Computed properties of AgMgHBr2 (P2/m)

This crystal was built from NaMgHCl2 (P2/m; itself a randomly generated crystal) by replacing Cl by Br, then replacing Na by Ag.

How was it computed?
PBEsol: plane-wave DFT (GPAW), gave the structure
PBEsol0: hybrid DFT (VASP), at the PBEsol geometry
MACE-MPA-0: machine-learned potential, relaxed for itself
r2SCAN: meta-GGA DFT (VASP), at the PBEsol geometry

Computing times, on virtual CPUs of a shared server
Method | k-points | One run
PBEsol (GPAW) | 7×7×4 | 71 s on 2 CPUs
r2SCAN (VASP) | 7×7×4 | not given
PBEsol0 (VASP) | 4×4×2 | not given
MACE-MPA-0 | n/a | under 1 s on 1 CPU
One run is the wall time to compute the 5-atom cell from scratch, at fixed geometry with those k-points, plus any analysis of its bands, orbitals and charges, which differs between methods.

The cell's proportions changed by 26% as it relaxed. A machine-learned potential finds that this structure, once disturbed, distorts and gains at least 34 meV per atom. The formation energy's elemental references include the Br2 molecule.

Where are the atoms?
{"space_group": "P2/m (No. 10)", "abc_angstrom": [3.669, 3.815, 7.502], "angles": [90, 103.3, 90], "sites": [["H", "1b", 0, 0.5, 0], ["Ag", "1f", 0, 0.5, 0.5], ["Mg", "1e", 0.5, 0.5, 0], ["Br", "2m", 0.5979, 0, 0.2726]]}

Mg has 4 Br at 2.76 and 2 H at 1.83 Å; Ag has 4 Br at 2.75 Å.

What does the calculation predict?
Band gap (eV): PBEsol gives 2.19, PBEsol0 gives 4.15, r2SCAN gives 2.88
Formation energy (eV/atom): PBEsol gives −0.599, MACE-MPA-0 gives −0.637
Volume per atom (Å³): PBEsol gives 20.44, MACE-MPA-0 gives 22.12

In PBEsol the gap is indirect; the valence edge is mainly Br p and Ag d; the conduction edge is mainly Ag s, Br s and Br p.

What is known of its stability?
At 0 K, MACE-MPA-0 finds it unstable against strain.